Relaxed surfaces of Ti3Br2Se4 (C2/m)

Miller indices refer to the conventional cell with roughly a = 18.5 Å, b = 3.6 Å, c = 6.2 Å, beta = 90.5°. A slab's termination, or an adsorbate's site, needn't be the most stable one. Unless it was free, the lattice is the bulk crystal's, which may come from another functional.

A (001) slab with N2 added as an adsorbate (8 Br, 2 N, 16 Se and 12 Ti atoms), relaxed in RPBE with the first 18 atoms held:
38
Lattice="6.9709 0 0 1.7427 9.0764 0 0 0 24.22" pbc="T T F"
Br 3.485 1.89 5.083
Br 6.971 1.89 5.083
Se 1.744 4.91 5.127
Se 5.229 4.91 5.127
Se 3.486 7.898 5.205
Se 6.971 7.898 5.205
Ti 3.486 5.815 6.709
Ti 6.971 5.815 6.709
Ti 1.742 2.996 6.804
Ti 5.227 2.996 6.804
Ti 1.743 8.94 6.755
Ti 5.228 8.94 6.755
Se 1.742 0.91 8.305
Se 5.228 0.91 8.305
Se 3.484 3.899 8.387
Se 6.97 3.899 8.387
Br 1.742 6.921 8.432
Br 5.228 6.921 8.432
Br 3.529 1.895 13.283
Br 7.015 1.895 13.283
Se 1.789 4.917 13.334
Se 5.275 4.917 13.334
Se 3.531 7.906 13.41
Se 7.016 7.906 13.41
Ti 3.532 5.823 14.911
Ti 7.017 5.823 14.912
Ti 1.784 2.999 15.01
Ti 5.27 2.999 15.009
Ti 1.787 8.952 14.959
Ti 5.272 8.951 14.96
Se 1.785 0.917 16.511
Se 5.271 0.917 16.51
Se 3.527 3.907 16.588
Se 7.012 3.907 16.587
Br 1.787 6.929 16.637
Br 5.272 6.929 16.638
N 3.61 0.374 20.6
N 3.599 1.361 21.098

A (001) slab (8 Br, 16 Se and 12 Ti atoms), relaxed in RPBE with the first 18 atoms held:
36
Lattice="6.9709 0 0 1.7427 9.0764 0 0 0 24.22" pbc="T T F"
Br 3.485 1.89 5.083
Br 6.971 1.89 5.083
Se 1.744 4.91 5.127
Se 5.229 4.91 5.127
Se 3.486 7.898 5.205
Se 6.971 7.898 5.205
Ti 3.486 5.815 6.709
Ti 6.971 5.815 6.709
Ti 1.742 2.996 6.804
Ti 5.227 2.996 6.804
Ti 1.743 8.94 6.755
Ti 5.228 8.94 6.755
Se 1.742 0.91 8.305
Se 5.228 0.91 8.305
Se 3.484 3.899 8.387
Se 6.97 3.899 8.387
Br 1.742 6.921 8.432
Br 5.228 6.921 8.432
Br 3.529 1.895 13.283
Br 7.015 1.895 13.283
Se 1.789 4.917 13.334
Se 5.275 4.917 13.334
Se 3.531 7.906 13.41
Se 7.016 7.906 13.41
Ti 3.532 5.823 14.911
Ti 7.017 5.823 14.912
Ti 1.784 2.999 15.01
Ti 5.27 2.999 15.009
Ti 1.787 8.952 14.959
Ti 5.272 8.951 14.96
Se 1.785 0.917 16.511
Se 5.271 0.917 16.51
Se 3.527 3.907 16.588
Se 7.012 3.907 16.587
Br 1.787 6.929 16.637
Br 5.272 6.929 16.638
